Relaxed structures from a DFT study of Si2Cl6 adsorbed on bare bixbyite In2O3(111)

They can include metastable forms and reference structures, such as a clean host or a free molecule. Learned potentials proposed many of the starting structures, and made any amorphous part.

A slab (Cl6In48O72Si2), relaxed in r2SCAN+rVV10 with the first 40 atoms held:
128
Lattice="14.3236 0 0 -7.1618 12.4046 0 0 0 29" pbc="T T F"
O -0.072 6.263 5
O 1.769 9.211 5
O -1.705 9.331 5
O 3.417 6.011 5.369
O -3.668 6.436 5.37
O 0.243 12.359 5.369
O 10.505 0.03 5.508
O 8.788 2.981 5.468
O 1.933 3.287 5.507
O 5.347 3.3 5.468
O 7.343 6.12 5.468
O 9.039 9.083 5.508
In -0.003 8.268 5.784
In 6.966 1.944 5.857
In 9.152 5.06 5.857
In 5.36 5.396 5.857
In -1.804 5.543 5.966
In 3.259 8.071 5.965
In -1.462 11.191 5.966
In 10.611 2.016 6.104
In 3.6 2.203 6.105
In 1.517 5.307 6.093
In 7.268 8.181 6.105
In -3.327 8.433 6.094
In 1.802 11.065 6.093
In 0.326 2.225 6.333
In -5.4 11.005 6.333
In 5.066 11.575 6.333
O 1.904 0.682 6.372
O 12.775 1.308 6.37
O 6.798 10.41 6.373
O 5.116 0.781 6.595
O 11.085 4.04 6.595
O 5.277 7.579 6.595
O -0.346 4.232 6.854
O 3.665 9.989 6.854
O -3.326 10.585 6.854
O 1.596 7.308 7.069
O -1.633 7.364 7.07
O 0.03 10.133 7.069
O 7.218 2.2 7.957
O 5.453 5.053 7.958
O 8.803 5.153 7.956
O 10.519 1.814 8.234
O 3.471 2.383 8.235
O 7.487 8.204 8.235
O 1.933 4.863 8.37
O -3.918 8.294 8.367
O 1.976 11.643 8.37
O 0.31 1.986 8.47
O -5.598 11.14 8.469
O 5.28 11.68 8.469
In 2.047 0.824 8.832
In 5.35 1.29 8.755
In 12.582 1.361 8.832
In 10.527 3.986 8.753
In 5.601 7.126 8.755
In 6.849 10.218 8.829
In -0.002 4.133 8.975
In 7.159 4.135 8.971
In -3.583 10.336 8.97
In 3.577 10.336 8.974
In 1.739 6.906 9.116
In -2.051 7.44 9.12
In 0.306 10.454 9.123
In 8.716 1.144 9.19
In 3.792 4.28 9.191
In 8.97 6.976 9.189
O -0.308 6.274 9.475
O 1.888 8.987 9.475
O -1.578 9.537 9.467
O -1.935 3.401 9.582
O 5.18 9.03 9.583
O -3.248 12.377 9.587
O 6.828 0.075 9.717
O 10.84 5.876 9.71
O 3.803 6.45 9.717
O 5.509 3.12 9.985
O 8.864 3.221 9.986
O 7.1 6.071 9.989
O 1.634 0.9 10.885
O 12.727 0.963 10.883
O 7.125 10.544 10.88
O 0.341 4.034 11.098
O -3.84 10.095 11.09
O 3.49 10.685 11.098
O 9.051 0.699 11.342
O 3.237 4.223 11.359
O 9.201 7.49 11.351
O -1.917 7.573 11.52
O 0.353 10.264 11.507
In -0.332 6.043 11.612
O 1.543 6.959 11.582
In 2.084 9.1 11.611
In -1.769 9.653 11.604
In 7.067 0.082 11.847
In 10.719 6.066 11.839
In 3.705 6.254 11.845
In -1.521 2.964 11.86
In 5.351 9.609 11.857
In -3.828 12.232 11.853
In 11.061 0.2 11.981
In 1.801 2.723 11.983
In 8.619 9.483 11.973
In 8.959 2.874 12.085
In 5.168 3.211 12.084
In 7.353 6.327 12.088
In 0 0 12.165
O 3.806 8.241 12.447
O 6.972 2.156 12.472
O -1.936 4.986 12.45
O 8.973 4.971 12.483
O 5.529 5.293 12.485
O -1.863 11.566 12.478
O 3.668 1.825 12.592
O 10.903 2.26 12.589
O 6.914 8.318 12.582
O 0.071 2.004 12.955
O -5.456 11.339 12.954
O 5.388 11.464 12.952
Cl 0.012 8.406 14.415
Cl -3.198 9.264 14.484
Cl 0.929 12.033 14.581
Cl 4.954 0.596 15.363
Si -1.417 9.436 15.475
Si -0.745 11.682 15.75
Cl -1.623 8.561 17.289
Cl -0.105 11.874 17.668

A slab (Cl6In48O72Si2), relaxed in r2SCAN+rVV10 with the first 40 atoms held:
128
Lattice="14.3236 0 0 -7.1618 12.4046 0 0 0 29" pbc="T T F"
O -0.072 6.263 5
O 1.769 9.211 5
O -1.705 9.331 5
O 3.417 6.011 5.369
O -3.668 6.436 5.37
O 0.243 12.359 5.369
O 10.505 0.03 5.508
O 8.788 2.981 5.468
O 1.933 3.287 5.507
O 5.347 3.3 5.468
O 7.343 6.12 5.468
O 9.039 9.083 5.508
In -0.003 8.268 5.784
In 6.966 1.944 5.857
In 9.152 5.06 5.857
In 5.36 5.396 5.857
In -1.804 5.543 5.966
In 3.259 8.071 5.965
In -1.462 11.191 5.966
In 10.611 2.016 6.104
In 3.6 2.203 6.105
In 1.517 5.307 6.093
In 7.268 8.181 6.105
In -3.327 8.433 6.094
In 1.802 11.065 6.093
In 0.326 2.225 6.333
In -5.4 11.005 6.333
In 5.066 11.575 6.333
O 1.904 0.682 6.372
O 12.775 1.308 6.37
O 6.798 10.41 6.373
O 5.116 0.781 6.595
O 11.085 4.04 6.595
O 5.277 7.579 6.595
O -0.346 4.232 6.854
O 3.665 9.989 6.854
O -3.326 10.585 6.854
O 1.596 7.308 7.069
O -1.633 7.364 7.07
O 0.03 10.133 7.069
O 7.217 2.198 7.957
O 5.454 5.051 7.957
O 8.808 5.153 7.957
O 10.519 1.813 8.236
O 3.47 2.385 8.234
O 7.493 8.203 8.234
O 1.929 4.869 8.37
O -3.913 8.294 8.369
O 1.978 11.643 8.37
O 0.306 1.986 8.47
O -5.598 11.137 8.471
O 5.285 11.679 8.466
In 2.044 0.825 8.828
In 5.348 1.29 8.754
In 12.581 1.353 8.841
In 10.528 3.984 8.754
In 5.603 7.125 8.753
In 6.851 10.217 8.831
In -0.001 4.136 8.973
In 7.157 4.135 8.967
In -3.58 10.335 8.971
In 3.582 10.337 8.974
In 1.737 6.915 9.12
In -2.05 7.442 9.119
In 0.309 10.455 9.12
In 8.715 1.142 9.191
In 3.79 4.281 9.188
In 8.972 6.976 9.189
O -0.312 6.282 9.484
O 1.883 8.999 9.491
O -1.569 9.532 9.478
O -1.932 3.395 9.581
O 5.187 9.029 9.575
O -3.254 12.377 9.577
O 6.826 0.067 9.713
O 10.85 5.878 9.713
O 3.8 6.452 9.706
O 5.51 3.118 9.986
O 8.859 3.22 9.98
O 7.1 6.07 9.986
O 1.627 0.905 10.878
O 12.72 0.942 10.896
O 7.113 10.552 10.89
O 0.343 4.039 11.094
O -3.838 10.087 11.089
O 3.524 10.695 11.089
O 9.034 0.689 11.347
O 3.233 4.227 11.349
O 9.203 7.487 11.348
In -0.328 6.048 11.62
O 1.543 6.97 11.587
O -1.911 7.586 11.577
In 2.097 9.12 11.631
In -1.764 9.667 11.612
O 0.358 10.268 11.562
In 7.053 0.085 11.845
In -1.521 2.965 11.842
In 10.72 6.063 11.842
In 3.701 6.252 11.834
In -3.833 12.243 11.845
In 5.357 9.616 11.855
In 11.041 0.2 12.007
In 1.799 2.728 11.98
In 8.624 9.482 11.974
In 8.94 2.879 12.078
In 5.163 3.212 12.088
In 7.351 6.326 12.084
In 0 0.005 12.167
O -1.934 4.983 12.444
O 3.823 8.236 12.408
O -1.883 11.589 12.439
O 6.968 2.15 12.478
O 10.889 2.283 12.526
O 8.968 4.973 12.479
O 5.527 5.293 12.479
O 3.661 1.834 12.579
O 6.92 8.319 12.577
O 0.066 2.011 12.948
O -5.451 11.342 12.939
O 5.386 11.477 13.016
Cl 2.52 11.075 14.317
Cl 5.041 8.967 15.22
Cl 11.921 1.73 15.336
Cl -6.943 12.04 15.583
Si 4.036 10.649 15.715
Si 12.65 0.033 16.164
Cl 2.949 10.25 17.401
Cl 12.655 0.256 18.195

A slab (Cl6In48O72Si2), relaxed in r2SCAN+rVV10 with the first 40 atoms held:
128
Lattice="14.3236 0 0 -7.1618 12.4046 0 0 0 29" pbc="T T F"
O -0.072 6.263 5
O 1.769 9.211 5
O -1.705 9.331 5
O 3.417 6.011 5.369
O -3.668 6.436 5.37
O 0.243 12.359 5.369
O 10.505 0.03 5.508
O 8.788 2.981 5.468
O 1.933 3.287 5.507
O 5.347 3.3 5.468
O 7.343 6.12 5.468
O 9.039 9.083 5.508
In -0.003 8.268 5.784
In 6.966 1.944 5.857
In 9.152 5.06 5.857
In 5.36 5.396 5.857
In -1.804 5.543 5.966
In 3.259 8.071 5.965
In -1.462 11.191 5.966
In 10.611 2.016 6.104
In 3.6 2.203 6.105
In 1.517 5.307 6.093
In 7.268 8.181 6.105
In -3.327 8.433 6.094
In 1.802 11.065 6.093
In 0.326 2.225 6.333
In -5.4 11.005 6.333
In 5.066 11.575 6.333
O 1.904 0.682 6.372
O 12.775 1.308 6.37
O 6.798 10.41 6.373
O 5.116 0.781 6.595
O 11.085 4.04 6.595
O 5.277 7.579 6.595
O -0.346 4.232 6.854
O 3.665 9.989 6.854
O -3.326 10.585 6.854
O 1.596 7.308 7.069
O -1.633 7.364 7.07
O 0.03 10.133 7.069
O 7.225 2.204 7.947
O 5.468 5.034 7.95
O 8.806 5.168 7.962
O 10.52 1.81 8.244
O 3.485 2.388 8.226
O 7.478 8.2 8.247
O 1.928 4.871 8.37
O -3.906 8.298 8.393
O 1.988 11.645 8.404
O 0.294 1.972 8.485
O -5.61 11.163 8.517
O 5.276 11.678 8.506
In 5.349 1.286 8.745
In 10.518 4.005 8.737
In 5.584 7.077 8.732
In 2.073 0.861 8.8
In 12.576 1.357 8.774
In 6.85 10.2 8.761
In 0.021 4.128 8.98
In 7.169 4.135 8.972
In -3.57 10.334 8.984
In 3.568 10.347 8.969
In 8.679 1.163 9.141
In 3.816 4.292 9.141
In 1.751 6.921 9.135
In -2.033 7.417 9.121
In 0.295 10.45 9.117
In 8.974 6.979 9.195
O -0.32 6.226 9.533
O 1.92 9.05 9.541
O 5.154 9.009 9.516
O -1.565 9.511 9.527
O 12.376 3.355 9.582
O -3.273 12.387 9.615
O 6.8 0.042 9.706
O 10.857 5.872 9.741
O 3.807 6.464 9.758
O 5.57 3.078 9.983
O 8.877 3.235 9.99
O 7.097 6.072 9.996
O 1.675 1.102 10.891
O 7 10.491 10.91
O 12.751 0.913 10.981
O -3.856 10.115 11.127
O 0.276 3.906 11.157
O 3.305 4.159 11.185
O 8.974 0.712 11.266
O 3.724 10.685 11.309
O 9.183 7.495 11.353
O 1.519 6.982 11.476
In 5.344 9.238 11.644
O 0.378 10.289 11.637
In -1.647 3.046 11.736
In -0.3 6.013 11.699
O -1.896 7.57 11.652
In 2.067 9.084 11.681
In -1.765 9.645 11.661
In 0.155 0.009 11.774
In 7.013 0.082 11.842
In 10.897 0.282 11.841
In 10.724 6.112 11.869
In -3.789 12.29 11.852
In 3.565 6.12 11.955
In 8.628 9.464 11.982
In 1.906 2.907 12.113
In 8.897 2.92 12.084
In 5.192 3.201 12.077
In 7.334 6.263 12.099
O 6.978 2.124 12.521
O 10.875 2.252 12.55
O -1.955 4.978 12.475
O 8.986 4.983 12.52
O 5.505 5.267 12.497
O 3.767 8.152 12.472
O -1.897 11.572 12.482
O 3.679 1.844 12.648
O 6.928 8.278 12.61
O -5.545 11.408 12.869
O 0.017 1.904 13.134
Cl 1.94 4.843 13.85
O 12.955 0.273 14.559
Cl 2.968 11.828 14.601
Si -0.379 1.594 14.659
Cl 5.503 9.781 15.039
Si 4.873 11.658 15.39
Cl -1.43 3.103 15.5
Cl 1.21 1.134 15.813
Cl 4.801 12.087 17.35
